Relaxed structures from a DFT study of Al substituting for Si at the Σ11 (113)[1-10] symmetric tilt grain boundary in fluorite NiSi2

They can include metastable forms and reference structures, such as a clean host or a free molecule. Learned potentials proposed many of the starting structures, and made any amorphous part.

A slab (AlNi42Si83), relaxed in r2SCAN with the first 21 atoms held:
126
Lattice="5.7128 -6.3158 0 5.7128 6.3158 0 0 0 35.05" pbc="T T F"
Ni 3.911 -2.376 16.39
Ni 7.72 -2.376 16.39
Ni 5.816 3.94 16.39
Si 3.719 -0.104 16.989
Si 7.528 -0.104 16.989
Si 5.624 6.212 16.989
Si 3.239 -3.394 18.323
Si 7.047 -3.394 18.323
Si 5.179 -1.893 18.329
Si 8.988 -1.893 18.329
Ni 1.791 0.472 18.328
Ni 5.599 0.472 18.328
Ni 9.408 0.472 18.328
Si 5.143 2.922 18.323
Si 7.084 4.423 18.329
Si 3.718 -0.099 19.673
Si 7.527 -0.099 19.673
Si 5.623 6.217 19.673
Ni 3.9 -2.373 20.252
Ni 7.709 -2.373 20.252
Ni 5.804 3.943 20.252
Si 5.688 -2.789 6.505
Si 7.661 3.417 6.494
Si 3.921 3.526 6.505
Ni 1.948 -0.613 6.887
Ni 5.726 -0.476 6.903
Ni 9.594 -0.477 6.903
Al 1.945 1.87 7.029
Si 5.762 1.862 7.099
Si 9.549 1.86 7.1
Si 5.798 -6.218 7.91
Si 3.811 0.1 7.912
Si 7.661 0.056 7.926
Ni 5.719 -3.946 8.584
Ni 7.656 2.32 8.599
Ni 3.881 2.37 8.587
Si 1.945 -1.698 8.813
Si 5.751 -1.658 8.799
Si 9.564 -1.659 8.8
Si 3.835 -3.412 9.708
Si 7.656 -3.415 9.668
Si 5.764 2.904 9.709
Ni 3.847 -1.087 10.027
Ni 7.659 -1.099 10.036
Ni 5.759 5.229 10.027
Si 5.743 -5.139 10.483
Si 3.843 1.176 10.483
Si 7.649 1.156 10.508
Si 5.752 -0.553 11.226
Si 9.565 -0.553 11.226
Si 1.946 -0.549 11.224
Ni 1.935 1.721 11.744
Ni 5.745 1.72 11.761
Ni 9.549 1.719 11.76
Si 3.851 -2.286 12.025
Si 7.662 -2.292 12.02
Si 5.759 4.03 12.025
Si 5.745 -4.034 12.956
Si 3.837 2.282 12.956
Si 7.648 2.28 12.966
Ni 1.949 -1.726 13.209
Ni 5.757 -1.727 13.209
Ni 9.567 -1.727 13.209
Si 1.933 0.532 13.729
Si 5.742 0.529 13.738
Si 9.55 0.53 13.738
Si 3.849 -1.198 14.476
Si 7.658 -1.199 14.475
Si 5.754 5.118 14.477
Ni 5.737 -5.241 14.962
Ni 3.83 1.075 14.962
Ni 7.64 1.072 14.967
Si 5.788 -2.893 15.268
Si 3.883 3.423 15.268
Si 7.692 3.422 15.269
Si 1.906 1.607 16.233
Si 5.714 1.607 16.234
Si 9.524 1.607 16.234
Si 1.895 1.613 20.427
Si 5.703 1.613 20.427
Si 9.512 1.613 20.427
Si 5.775 -2.889 21.382
Si 3.87 3.427 21.382
Si 7.679 3.427 21.382
Ni 5.723 -5.227 21.7
Ni 3.818 1.089 21.7
Ni 7.627 1.089 21.7
Si 3.831 -1.188 22.165
Si 7.64 -1.188 22.165
Si 5.736 5.128 22.165
Si 1.921 0.548 22.94
Si 5.729 0.548 22.94
Si 9.538 0.548 22.94
Ni 1.929 -1.717 23.414
Ni 5.738 -1.717 23.414
Ni 9.546 -1.717 23.414
Si 5.726 -4.016 23.712
Si 3.821 2.3 23.712
Si 7.63 2.3 23.712
Si 3.833 -2.266 24.616
Si 7.642 -2.266 24.616
Si 5.737 4.05 24.616
Ni 1.917 1.759 24.919
Ni 5.725 1.759 24.918
Ni 9.534 1.759 24.918
Si 1.929 -0.53 25.398
Si 5.738 -0.53 25.398
Si 9.546 -0.53 25.398
Si 5.727 -5.105 26.185
Si 3.823 1.211 26.185
Si 7.631 1.211 26.185
Ni 3.833 -1.063 26.528
Ni 7.642 -1.063 26.528
Ni 5.738 5.253 26.528
Si 3.831 -3.354 27.045
Si 7.64 -3.354 27.045
Si 5.735 2.962 27.045
Si 1.924 -1.545 27.979
Si 5.733 -1.546 27.979
Si 9.542 -1.546 27.979
Ni 5.735 -3.908 28.076
Ni 3.83 2.408 28.076
Ni 7.639 2.408 28.076
Si 5.738 -6.204 28.563
Si 3.834 0.112 28.563
Si 7.643 0.112 28.563

A slab (AlNi42Si83), relaxed in r2SCAN with the first 21 atoms held:
126
Lattice="5.7128 -6.3158 0 5.7128 6.3158 0 0 0 35.05" pbc="T T F"
Ni 3.911 -2.376 16.39
Ni 7.72 -2.376 16.39
Ni 5.816 3.94 16.39
Si 3.719 -0.104 16.989
Si 7.528 -0.104 16.989
Si 5.624 6.212 16.989
Si 3.239 -3.394 18.323
Si 7.047 -3.394 18.323
Si 5.179 -1.893 18.329
Si 8.988 -1.893 18.329
Ni 1.791 0.472 18.328
Ni 5.599 0.472 18.328
Ni 9.408 0.472 18.328
Si 5.143 2.922 18.323
Si 7.084 4.423 18.329
Si 3.718 -0.099 19.673
Si 7.527 -0.099 19.673
Si 5.623 6.217 19.673
Ni 3.9 -2.373 20.252
Ni 7.709 -2.373 20.252
Ni 5.804 3.943 20.252
Si 5.755 -2.773 6.489
Si 3.807 3.471 6.493
Si 7.697 3.472 6.494
Ni 2.084 -0.53 6.849
Ni 9.418 -0.533 6.849
Ni 5.754 -0.448 6.894
Si 1.955 1.84 7.086
Si 9.539 1.837 7.088
Si 5.747 1.907 7.065
Al 5.751 -6.262 7.848
Si 3.883 0.103 7.976
Si 7.623 0.103 7.977
Ni 5.749 -3.899 8.54
Ni 3.851 2.359 8.588
Ni 7.647 2.359 8.588
Si 1.946 -1.651 8.79
Si 9.554 -1.653 8.79
Si 5.751 -1.629 8.805
Si 3.848 -3.401 9.686
Si 7.65 -3.402 9.686
Si 5.749 2.91 9.703
Ni 3.85 -1.086 10.047
Ni 7.655 -1.087 10.047
Ni 5.752 5.209 10.05
Si 5.743 -5.14 10.443
Si 3.839 1.177 10.498
Si 7.646 1.176 10.499
Si 1.938 -0.552 11.227
Si 5.752 -0.554 11.244
Si 9.566 -0.552 11.228
Ni 1.926 1.725 11.738
Ni 9.556 1.725 11.738
Ni 5.741 1.716 11.758
Si 3.852 -2.286 12.031
Si 7.659 -2.286 12.031
Si 5.755 4.026 12.033
Si 5.741 -4.035 12.951
Si 3.833 2.285 12.955
Si 7.65 2.285 12.955
Ni 1.948 -1.725 13.216
Ni 5.756 -1.731 13.221
Ni 9.563 -1.726 13.216
Si 1.929 0.533 13.726
Si 5.741 0.527 13.739
Si 9.552 0.533 13.726
Si 3.847 -1.197 14.479
Si 7.656 -1.197 14.479
Si 5.752 5.118 14.478
Ni 5.734 -5.242 14.959
Ni 3.827 1.076 14.959
Ni 7.642 1.076 14.959
Si 5.787 -2.898 15.271
Si 3.882 3.423 15.27
Si 7.692 3.423 15.27
Si 1.904 1.608 16.231
Si 5.714 1.608 16.23
Si 9.523 1.608 16.232
Si 1.895 1.614 20.426
Si 5.703 1.614 20.426
Si 9.512 1.613 20.426
Si 5.775 -2.888 21.382
Si 3.87 3.428 21.383
Si 7.679 3.428 21.382
Ni 5.723 -5.227 21.7
Ni 3.819 1.089 21.7
Ni 7.627 1.089 21.7
Si 3.832 -1.188 22.165
Si 7.64 -1.188 22.165
Si 5.736 5.128 22.165
Si 1.921 0.548 22.94
Si 5.729 0.548 22.94
Si 9.538 0.548 22.94
Ni 1.929 -1.716 23.414
Ni 5.738 -1.716 23.414
Ni 9.546 -1.716 23.414
Si 5.726 -4.016 23.712
Si 3.822 2.3 23.712
Si 7.63 2.3 23.712
Si 3.833 -2.265 24.616
Si 7.642 -2.265 24.617
Si 5.738 4.051 24.616
Ni 1.917 1.76 24.919
Ni 5.726 1.76 24.918
Ni 9.534 1.76 24.918
Si 1.929 -0.529 25.398
Si 5.738 -0.529 25.398
Si 9.546 -0.529 25.398
Si 5.727 -5.104 26.185
Si 3.823 1.212 26.185
Si 7.632 1.212 26.185
Ni 3.834 -1.062 26.528
Ni 7.642 -1.062 26.528
Ni 5.738 5.254 26.528
Si 3.831 -3.353 27.045
Si 7.64 -3.353 27.045
Si 5.736 2.963 27.045
Si 1.925 -1.544 27.979
Si 5.733 -1.544 27.979
Si 9.542 -1.544 27.979
Ni 5.735 -3.907 28.076
Ni 3.831 2.409 28.076
Ni 7.639 2.409 28.076
Si 5.739 -6.203 28.563
Si 3.834 0.113 28.563
Si 7.643 0.113 28.563

A slab (AlNi42Si83), relaxed in r2SCAN with the first 21 atoms held:
126
Lattice="5.7128 -6.3158 0 5.7128 6.3158 0 0 0 35.05" pbc="T T F"
Ni 3.911 -2.376 16.39
Ni 7.72 -2.376 16.39
Ni 5.816 3.94 16.39
Si 3.719 -0.104 16.989
Si 7.528 -0.104 16.989
Si 5.624 6.212 16.989
Si 3.239 -3.394 18.323
Si 7.047 -3.394 18.323
Si 5.179 -1.893 18.329
Si 8.988 -1.893 18.329
Ni 1.791 0.472 18.328
Ni 5.599 0.472 18.328
Ni 9.408 0.472 18.328
Si 5.143 2.922 18.323
Si 7.084 4.423 18.329
Si 3.718 -0.099 19.673
Si 7.527 -0.099 19.673
Si 5.623 6.217 19.673
Ni 3.9 -2.373 20.252
Ni 7.709 -2.373 20.252
Ni 5.804 3.943 20.252
Si 5.751 -2.815 6.495
Si 3.847 3.501 6.495
Si 7.656 3.501 6.495
Ni 1.944 -0.483 6.907
Ni 5.752 -0.483 6.907
Ni 9.56 -0.483 6.907
Si 1.938 1.875 7.083
Si 5.746 1.875 7.083
Si 9.555 1.875 7.083
Si 5.753 -6.23 7.937
Si 3.848 0.086 7.938
Si 7.657 0.086 7.937
Ni 5.748 -3.958 8.575
Ni 3.843 2.358 8.575
Ni 7.652 2.358 8.575
Si 1.941 -1.66 8.809
Si 5.749 -1.66 8.81
Si 9.558 -1.66 8.81
Si 3.843 -3.405 9.694
Si 7.652 -3.405 9.694
Si 5.747 2.911 9.694
Ni 3.846 -1.09 10.036
Ni 7.655 -1.09 10.036
Ni 5.75 5.226 10.036
Si 5.743 -5.142 10.488
Si 3.839 1.173 10.489
Si 7.647 1.173 10.488
Si 1.942 -0.551 11.231
Si 5.75 -0.551 11.231
Si 9.559 -0.551 11.231
Ni 1.932 1.724 11.745
Ni 5.741 1.724 11.745
Ni 9.549 1.724 11.745
Si 3.851 -2.286 12.03
Si 7.659 -2.286 12.03
Si 5.755 4.03 12.03
Si 5.741 -4.032 12.956
Si 3.836 2.284 12.956
Si 7.645 2.284 12.956
Ni 1.946 -1.725 13.212
Ni 5.755 -1.725 13.212
Ni 9.564 -1.725 13.212
Si 1.933 0.533 13.733
Si 5.741 0.533 13.732
Si 9.55 0.533 13.732
Si 3.847 -1.197 14.478
Si 7.656 -1.197 14.478
Si 5.751 5.119 14.478
Ni 5.735 -5.24 14.959
Ni 3.831 1.076 14.959
Ni 7.639 1.076 14.959
Si 5.787 -2.892 15.27
Si 3.883 3.423 15.27
Si 7.692 3.423 15.27
Si 1.905 1.607 16.233
Si 5.714 1.607 16.233
Si 9.523 1.607 16.233
Si 1.895 1.614 20.427
Si 5.704 1.614 20.427
Si 9.512 1.614 20.427
Si 5.776 -2.888 21.388
Si 3.868 3.428 21.388
Si 7.679 3.42 21.373
Ni 5.722 -5.225 21.697
Ni 3.819 1.09 21.698
Ni 7.628 1.084 21.694
Si 3.837 -1.187 22.163
Si 7.641 -1.193 22.171
Si 5.731 5.13 22.164
Si 1.921 0.547 22.942
Si 5.729 0.547 22.939
Si 9.539 0.547 22.939
Ni 1.93 -1.725 23.397
Ni 5.744 -1.715 23.419
Ni 9.541 -1.715 23.419
Si 5.733 -4.017 23.719
Si 3.817 2.299 23.719
Si 7.631 2.295 23.702
Si 3.832 -2.267 24.599
Si 5.74 4.048 24.6
Si 7.642 -2.262 24.659
Ni 1.918 1.747 24.918
Ni 5.73 1.757 24.912
Ni 9.533 1.756 24.912
Si 1.931 -0.531 25.387
Si 5.747 -0.534 25.409
Si 9.541 -0.535 25.408
Si 5.722 -5.103 26.21
Si 3.83 1.213 26.211
Si 7.633 1.232 26.19
Ni 3.829 -1.071 26.508
Ni 5.747 5.245 26.508
Ni 7.644 -1.017 26.577
Si 3.8 -3.345 27.006
Si 5.767 2.971 27.007
Al 7.638 -3.398 27.16
Si 5.712 -1.601 27.969
Si 9.565 -1.598 27.969
Si 1.926 -1.518 27.993
Ni 5.586 -3.973 28.148
Ni 3.977 2.345 28.147
Ni 7.641 2.441 28.088
Si 5.695 -6.253 28.567
Si 3.882 0.063 28.568
Si 7.649 0.161 28.57
